Relaxed structures from a DFT study of a vacancy of B in BN (F-43m)

They can include metastable forms, forms that only their symmetry keeps from distorting, and reference structures, such as a clean host or a free molecule. Many lattices were held, and may come from another functional. Learned potentials proposed many of the starting structures, and made any amorphous part.

A supercell with the defect (107 B and 108 N atoms, charge -3), relaxed in r2SCAN:
215
Lattice="0 10.8294 0 -10.8294 0 0 0 0 10.8294" pbc="T T T"
B -7.236 0 0
B -3.593 0 0
B -9.062 1.767 0.036
B -5.415 1.802 0
B -7.22 3.609 0.008
B 0 3.593 0
B -9.027 5.415 0
B -5.415 5.415 0
B -1.802 5.415 0
B -3.609 7.22 0.008
B 0 7.237 0
B -5.415 9.027 0
B -1.767 9.062 0.035
N -6.315 0.904 0.905
N -2.707 0.897 0.897
N -8.097 2.732 0.91
N -4.513 2.708 0.902
N -0.897 2.707 0.897
N -9.925 4.515 0.904
N -6.311 4.518 0.904
N -2.709 4.512 0.902
N -8.121 6.317 0.902
N -4.518 6.311 0.904
N -0.905 6.315 0.904
N -9.932 8.122 0.897
N -6.317 8.121 0.902
N -2.732 8.097 0.91
N -8.122 9.932 0.897
N -4.515 9.925 0.904
N -9.848 0.981 0.981
N -0.981 9.848 0.981
B -9.062 0.036 1.767
B -5.415 0 1.802
B -10.793 1.768 1.767
B -7.223 1.809 1.808
B -3.595 1.792 1.792
B -9.021 3.606 1.808
B -5.412 3.608 1.804
B -1.792 3.595 1.792
B -7.221 5.417 1.804
B -3.608 5.412 1.804
B 0 5.415 1.802
B -9.037 7.234 1.792
B -5.417 7.221 1.804
B -1.808 7.223 1.808
B -7.234 9.037 1.792
B -3.606 9.021 1.808
B -0.035 9.062 1.767
B -1.767 10.794 1.767
N -8.097 0.91 2.732
N -4.512 0.902 2.708
N -0.897 0.897 2.707
N -9.92 2.732 2.732
N -6.309 2.713 2.713
N -2.704 2.704 2.704
N -8.116 4.52 2.713
N -4.511 4.511 2.709
N -0.902 4.512 2.708
N -9.927 6.317 2.708
N -6.318 6.318 2.709
N -2.713 6.309 2.713
N -8.125 8.125 2.704
N -4.52 8.116 2.713
N -0.91 8.097 2.732
N -9.932 9.932 2.707
N -6.317 9.927 2.708
N -2.732 9.92 2.732
B -7.22 0.008 3.609
B 0 0 3.593
B -9.021 1.809 3.606
B -5.412 1.804 3.608
B -1.792 1.792 3.595
B -10.821 3.609 3.609
B -7.219 3.611 3.61
B -3.605 3.605 3.604
B -9.025 5.418 3.608
B -5.415 5.415 3.608
B -1.804 5.412 3.608
B -7.225 7.225 3.604
B -3.61 7.219 3.61
B -0.008 7.22 3.609
B -9.037 9.037 3.595
B -5.417 9.026 3.608
B -1.808 9.021 3.606
B -3.609 10.821 3.609
N -9.925 0.905 4.515
N -6.311 0.904 4.518
N -2.709 0.902 4.512
N -8.116 2.713 4.52
N -4.511 2.709 4.511
N -0.902 2.708 4.512
N -9.926 4.518 4.518
N -6.315 4.514 4.514
N -2.709 4.511 4.511
N -8.121 6.318 4.511
N -4.514 6.315 4.514
N -0.904 6.311 4.518
N -9.927 8.121 4.512
N -6.318 8.121 4.511
N -2.713 8.116 4.52
N -8.121 9.927 4.512
N -4.518 9.925 4.518
N -0.905 9.925 4.515
B -9.027 0 5.414
B -5.415 0 5.414
B -1.802 0 5.414
B -7.221 1.804 5.417
B -3.608 1.804 5.412
B 0 1.802 5.414
B -9.026 3.608 5.417
B -5.415 3.609 5.414
B -1.804 3.608 5.412
B -7.221 5.415 5.414
B -3.609 5.415 5.414
B 0 5.415 5.414
B -9.025 7.221 5.412
B -5.415 7.221 5.414
B -1.804 7.221 5.417
B -7.221 9.026 5.412
B -3.608 9.026 5.417
B 0 9.028 5.414
N -8.121 0.902 6.317
N -4.518 0.904 6.311
N -0.905 0.905 6.315
N -9.927 2.708 6.317
N -6.318 2.709 6.318
N -2.713 2.713 6.309
N -8.121 4.511 6.318
N -4.514 4.514 6.315
N -0.904 4.518 6.311
N -9.926 6.311 6.311
N -6.315 6.315 6.315
N -2.709 6.318 6.318
N -8.116 8.116 6.309
N -4.511 8.121 6.318
N -0.902 8.121 6.317
N -9.925 9.925 6.315
N -6.311 9.925 6.311
N -2.709 9.927 6.317
B -3.609 0.008 7.22
B 0 0 7.236
B -9.037 1.792 7.234
B -5.417 1.804 7.221
B -1.808 1.809 7.223
B -7.225 3.605 7.225
B -3.611 3.611 7.218
B -0.008 3.609 7.22
B -9.026 5.412 7.221
B -5.415 5.415 7.22
B -1.804 5.417 7.221
B -10.821 7.22 7.22
B -7.219 7.219 7.219
B -3.605 7.225 7.224
B -9.021 9.021 7.223
B -5.412 9.026 7.221
B -1.792 9.037 7.234
B -7.22 10.821 7.22
N -9.932 0.897 8.122
N -6.317 0.902 8.121
N -2.733 0.91 8.097
N -8.126 2.704 8.125
N -4.52 2.713 8.116
N -0.91 2.732 8.097
N -9.927 4.512 8.121
N -6.318 4.511 8.121
N -2.713 4.52 8.116
N -8.116 6.309 8.116
N -4.511 6.318 8.121
N -0.902 6.317 8.121
N -9.92 8.097 8.097
N -6.309 8.116 8.116
N -2.704 8.125 8.125
N -8.097 9.919 8.097
N -4.513 9.927 8.121
N -0.897 9.932 8.122
B -5.415 0 9.027
B -7.234 1.792 9.037
B -3.606 1.809 9.021
B -9.037 3.595 9.037
B -5.417 3.608 9.025
B -1.809 3.606 9.021
B -7.221 5.412 9.025
B -3.608 5.418 9.025
B 0 5.415 9.027
B -9.021 7.223 9.021
B -5.412 7.221 9.025
B -1.792 7.234 9.037
B -7.223 9.021 9.021
B -3.595 9.037 9.037
B -1.767 0.036 9.062
B -0.036 1.767 9.062
B -10.793 9.062 9.061
B -9.062 10.794 9.062
N -0.982 0.981 9.848
N -9.848 9.848 9.848
N -8.123 0.897 9.932
N -4.515 0.905 9.925
N -9.932 2.707 9.932
N -6.317 2.708 9.927
N -2.733 2.732 9.919
N -8.121 4.512 9.927
N -4.518 4.518 9.925
N -0.905 4.515 9.925
N -9.925 6.314 9.925
N -6.311 6.311 9.925
N -2.709 6.317 9.927
N -8.097 8.097 9.92
N -4.512 8.121 9.927
N -0.897 8.122 9.932
N -6.315 9.925 9.925
N -2.707 9.932 9.932
B -1.768 1.768 10.793
B -3.609 3.609 10.821
B -7.22 7.22 10.821
B -9.062 9.062 10.793
